Relaxed crystal structures

K2AgF6 (C2/m), relaxed in r2SCAN:
{"group": "C2/m", "cell": {"a": 10.255, "b": 5.659, "c": 4.612, "beta": 90.26}, "sites": [["K", "4i", 0.3277, 0, 0.7216], ["Ag", "2a", 0, 0, 0], ["F", "4i", 0.1774, 0, 0.2284], ["F", "8j", -0.0766, 0.2467, 0.2306]]}

RbKAgF6 (Cm), relaxed in r2SCAN:
{"group": "Cm", "cell": {"a": 10.416, "b": 5.764, "c": 4.718, "beta": 90.13}, "sites": [["Rb", "2a", 0.328, 0, 0.71], ["K", "2a", 0.6721, 0, 0.2715], ["Ag", "2a", -0.0011, 0, -0.0058], ["F", "2a", 0.172, 0, 0.2215], ["F", "2a", 0.8226, 0, 0.7738], ["F", "4b", 0.9246, 0.241, 0.2237], ["F", "4b", 0.0746, 0.2427, 0.7685]]}

Rb2KAgF6 (P21/c), relaxed in r2SCAN:
{"group": "P2_1/n", "cell": {"a": 6.361, "b": 6.438, "c": 9.036, "beta": 89.71}, "sites": [["Ag", "2a", 0, 0, 0], ["K", "2d", 0, 0, 0.5], ["Rb", "4e", 0.5085, 0.9623, 0.2504], ["F", "4e", 0.0678, 0.0193, 0.2241], ["F", "4e", 0.7391, 0.1887, 0.0337], ["F", "4e", 0.185, 0.261, 0.9611]]}
